Relaxed structures: I4/mcm Mo2B(101) on Fm-3m GdSb(100)

4 cells of Mo2B(101) on 4 of GdSb(100), with [1-1-1] along [011]; the film is strained by +0.1% and −4.0% in the plane and +1.4% along its normal. The learned potential PET-MAD placed the film on the substrate, for up to three pairs of terminations. DFT then relaxed up to 6 Å on each side of the interface, with the rest of the substrate held and the rest of the film rigid, and the same atoms of each slab alone.

The interface (28 B, 16 Gd, 56 Mo and 16 Sb atoms), relaxed in r2SCAN+rVV10:
116
Lattice="4.4039 0 0 0 17.6155 0 0 0 35.84" pbc="T T F"
Sb 4.401 0.007 6.503
Sb 4.401 4.411 6.503
Sb 4.401 8.815 6.503
Sb 4.401 13.219 6.503
Gd 2.198 2.21 6.747
Gd 2.198 6.614 6.747
Gd 2.198 11.018 6.747
Gd 2.198 15.422 6.747
Gd 0.002 0.006 9.654
Sb 2.201 2.208 9.733
Gd 0.002 4.41 9.654
Sb 2.201 6.612 9.733
Gd 0.002 8.814 9.654
Sb 2.201 11.016 9.733
Gd 0.002 13.218 9.654
Sb 2.201 15.42 9.733
Sb 0.034 0.044 12.68
Gd 2.263 2.235 12.771
Sb 0.027 4.412 12.773
Gd 2.193 6.602 12.83
Sb 4.353 8.795 12.784
Gd 2.114 10.998 12.802
Sb 4.379 13.22 12.795
Gd 2.22 15.453 12.796
Gd 0.463 0.182 15.636
Gd 0.155 4.341 15.838
Gd 3.871 8.831 15.841
Gd 3.594 13.073 15.774
Sb 2.534 15.762 15.904
Sb 1.529 10.938 16.097
Sb 2.088 6.526 16.179
Sb 2.552 2.15 16.396
Mo 2.475 4.314 18.096
Mo 1.525 8.663 18.088
Mo 3.44 17.407 18.082
Mo 0.529 12.861 18.203
B 1.291 0.21 18.509
Mo 0.267 2.328 18.507
B 0.332 4.646 18.541
B 3.775 9.041 18.547
Mo 1.416 15.494 18.49
Mo 3.632 6.742 18.568
Mo 2.646 11.133 18.63
B 2.729 13.432 18.565
Mo 2.488 1.794 19.833
Mo 1.449 6.225 19.892
Mo 0.415 10.595 19.927
Mo 3.657 15.008 19.851
B 1.324 3.85 19.987
B 0.312 8.262 19.991
B 2.398 17.043 19.997
B 3.628 12.673 20.077
Mo 3.588 4.353 20.477
Mo 2.559 8.755 20.491
Mo 1.466 13.167 20.509
Mo 0.257 17.558 20.475
Mo 0.404 2.32 21.651
Mo 3.741 6.719 21.666
Mo 2.673 11.122 21.683
Mo 1.538 15.533 21.662
B 2.632 2.83 22.041
B 1.566 7.229 22.073
B 0.491 11.632 22.086
B 3.761 16.032 22.063
Mo 2.617 0.509 22.233
Mo 1.518 4.899 22.244
Mo 0.444 9.291 22.257
Mo 3.753 13.715 22.259
Mo 3.75 4.288 23.521
Mo 2.649 8.691 23.521
Mo 1.548 13.095 23.521
Mo 0.447 17.499 23.521
B 3.776 1.935 23.816
B 2.675 6.339 23.816
B 1.574 10.743 23.816
B 0.473 15.147 23.816
Mo 1.583 2.507 24.108
Mo 0.482 6.911 24.108
Mo 3.785 11.315 24.108
Mo 2.684 15.719 24.108
Mo 2.7 0.431 25.353
Mo 1.599 4.835 25.353
Mo 0.498 9.238 25.353
Mo 3.801 13.642 25.353
B 0.472 1.054 25.549
B 3.775 5.458 25.549
B 2.674 9.862 25.549
B 1.573 14.266 25.549
Mo 3.852 3.092 25.937
Mo 2.751 7.496 25.937
Mo 1.65 11.9 25.937
Mo 0.549 16.304 25.937
Mo 1.679 2.345 27.134
Mo 0.579 6.749 27.134
Mo 3.881 11.152 27.134
Mo 2.78 15.556 27.134
B 0.674 4.358 27.572
B 3.977 8.762 27.572
B 2.876 13.166 27.572
B 1.775 17.57 27.572
Mo 3.955 0.676 27.757
Mo 2.854 5.08 27.757
Mo 1.753 9.484 27.757
Mo 0.652 13.888 27.757
Mo 3.903 2.977 28.984
Mo 2.802 7.381 28.984
Mo 1.701 11.785 28.984
Mo 0.6 16.189 28.984
B 1.64 3.625 29.096
B 0.539 8.028 29.096
B 3.842 12.432 29.096
B 2.741 16.836 29.096
Mo 1.788 1.317 29.423
Mo 0.687 5.721 29.423
Mo 3.99 10.125 29.423
Mo 2.889 14.529 29.423

The strained slab of I4/mcm Mo2B(101) alone (28 B and 56 Mo atoms), relaxed in r2SCAN+rVV10:
84
Lattice="4.4039 0 0 0 17.6155 0 0 0 25.6" pbc="T T F"
Mo 2.591 4.151 7.156
Mo 1.49 8.555 7.156
Mo 0.39 12.959 7.156
Mo 3.692 17.363 7.156
B 1.501 0.242 7.513
B 0.4 4.646 7.513
B 3.703 9.05 7.513
B 2.602 13.454 7.513
Mo 0.374 2.355 7.626
Mo 3.676 6.758 7.626
Mo 2.575 11.162 7.626
Mo 1.474 15.566 7.626
Mo 2.572 1.782 8.83
Mo 1.471 6.185 8.83
Mo 0.37 10.589 8.83
Mo 3.673 14.993 8.83
B 1.382 3.85 9.065
B 0.281 8.254 9.065
B 3.584 12.658 9.065
B 2.483 17.062 9.065
Mo 3.626 4.35 9.476
Mo 2.525 8.754 9.476
Mo 1.424 13.158 9.476
Mo 0.323 17.562 9.476
Mo 0.442 2.317 10.66
Mo 3.744 6.721 10.66
Mo 2.643 11.125 10.66
Mo 1.542 15.529 10.66
B 2.663 2.837 11.038
B 1.562 7.241 11.038
B 0.461 11.645 11.038
B 3.764 16.049 11.038
Mo 2.65 0.514 11.244
Mo 1.549 4.918 11.244
Mo 0.448 9.322 11.244
Mo 3.751 13.726 11.244
Mo 3.761 4.288 12.513
Mo 2.66 8.691 12.513
Mo 1.56 13.095 12.513
Mo 0.459 17.499 12.513
B 3.788 1.935 12.808
B 2.687 6.339 12.808
B 1.586 10.743 12.808
B 0.485 15.147 12.808
Mo 1.594 2.507 13.099
Mo 0.493 6.911 13.099
Mo 3.796 11.315 13.099
Mo 2.695 15.719 13.099
Mo 2.712 0.431 14.345
Mo 1.611 4.835 14.345
Mo 0.51 9.238 14.345
Mo 3.813 13.642 14.345
B 0.484 1.054 14.541
B 3.787 5.458 14.541
B 2.686 9.862 14.541
B 1.585 14.266 14.541
Mo 3.863 3.092 14.928
Mo 2.762 7.496 14.928
Mo 1.661 11.9 14.928
Mo 0.56 16.304 14.928
Mo 1.691 2.345 16.126
Mo 0.59 6.749 16.126
Mo 3.893 11.152 16.126
Mo 2.792 15.556 16.126
B 0.686 4.358 16.563
B 3.989 8.762 16.563
B 2.888 13.166 16.563
B 1.787 17.57 16.563
Mo 3.966 0.676 16.749
Mo 2.865 5.08 16.749
Mo 1.764 9.484 16.749
Mo 0.663 13.888 16.749
Mo 3.914 2.977 17.976
Mo 2.813 7.381 17.976
Mo 1.712 11.785 17.976
Mo 0.611 16.189 17.976
B 1.652 3.625 18.088
B 0.551 8.028 18.088
B 3.854 12.432 18.088
B 2.753 16.836 18.088
Mo 1.8 1.317 18.414
Mo 0.699 5.721 18.414
Mo 4.002 10.125 18.414
Mo 2.901 14.529 18.414
